Relaxed structures: C2/c LuNbO4(010) on P42/mnm GeO2(100)

2 cells of LuNbO4(010) on 4 of GeO2(100), with [101] along [01-1]; the film is strained by +2.3% and −4.3% in the plane and +1.3% along its normal. The learned potential PET-MAD placed the film on the substrate, for up to three pairs of terminations. DFT then relaxed up to 6 Å on each side of the interface, with the rest of the substrate held and the rest of the film rigid, and the same atoms of each slab alone.

The strained slab of C2/c LuNbO4(010) alone (16 Lu, 16 Nb and 64 O atoms), relaxed in r2SCAN+rVV10:
96
Lattice="2.8753 4.3996 0 -8.6258 4.3996 0 0 0 34.56" pbc="T T F"
O -3.305 3.619 6.844
O 0.293 4.309 6.844
O -7.617 5.819 6.844
O -4.019 6.509 6.844
Lu -2.943 1.764 7.882
Nb 0.651 2.864 7.892
Lu -7.256 3.964 7.882
Nb -3.662 5.064 7.892
O -1.04 2.328 8.705
O -5.353 4.528 8.705
O -1.972 5.6 8.706
O -6.284 7.8 8.706
O -3.198 3.338 9.54
O 0.187 4.59 9.54
O -7.511 5.537 9.54
O -4.126 6.79 9.54
Nb -1.506 3.963 10.251
Nb -5.819 6.163 10.251
Lu -0.787 0.664 10.562
Lu -5.1 2.864 10.562
O -0.874 2.684 11.423
O -5.186 4.884 11.423
O -2.138 5.243 11.424
O -6.451 7.442 11.424
O -3.587 3.036 12.263
O 0.574 4.891 12.263
O -7.9 5.236 12.263
O -3.739 7.09 12.263
Lu 0.652 2.864 13.164
Lu -3.661 5.064 13.164
Nb -2.942 1.764 13.43
Nb -7.255 3.964 13.43
O -1.296 2.394 14.211
O -5.609 4.594 14.211
O -1.716 5.537 14.213
O -6.029 7.737 14.213
O -3.452 3.493 14.924
O 0.438 4.438 14.922
O -7.765 5.692 14.924
O -3.875 6.638 14.922
Nb -0.786 0.662 15.703
Nb -5.099 2.862 15.703
Lu -1.506 3.963 15.973
Lu -5.818 6.163 15.973
O -1.43 1.934 16.872
O -5.743 4.134 16.872
O -1.581 5.991 16.872
O -5.894 8.191 16.872
O -3.02 3.791 17.687
O 0.007 4.136 17.687
O -7.333 5.99 17.687
O -4.306 6.336 17.687
Lu -2.942 1.764 18.588
Lu -7.255 3.964 18.588
Nb 0.652 2.864 18.854
Nb -3.661 5.064 18.854
O -0.997 2.238 19.637
O -5.31 4.438 19.637
O -2.015 5.694 19.635
O -6.328 7.893 19.635
O -3.156 3.338 20.346
O 0.142 4.593 20.348
O -7.469 5.538 20.346
O -4.17 6.792 20.348
Nb -1.505 3.962 21.127
Nb -5.818 6.161 21.127
Lu -0.787 0.664 21.397
Lu -5.1 2.863 21.397
O -0.862 2.692 22.296
O -5.175 4.891 22.296
O -2.149 5.234 22.296
O -6.462 7.434 22.296
O -3.567 3.035 23.162
O 0.555 4.889 23.163
O -7.88 5.235 23.162
O -3.758 7.089 23.163
Lu 0.652 2.863 24.022
Lu -3.661 5.063 24.022
Nb -2.943 1.763 24.341
Nb -7.256 3.963 24.341
O -1.255 2.377 25.059
O -5.568 4.576 25.059
O -1.757 5.551 25.057
O -6.07 7.75 25.057
O -3.412 3.393 25.896
O 0.402 4.535 25.898
O -7.725 5.593 25.896
O -3.911 6.734 25.898
Nb -0.786 0.666 26.707
Nb -5.098 2.866 26.707
Lu -1.507 3.966 26.744
Lu -5.82 6.166 26.744
O -1.127 2.107 27.775
O -5.44 4.307 27.775
O -1.881 5.825 27.774
O -6.193 8.024 27.774
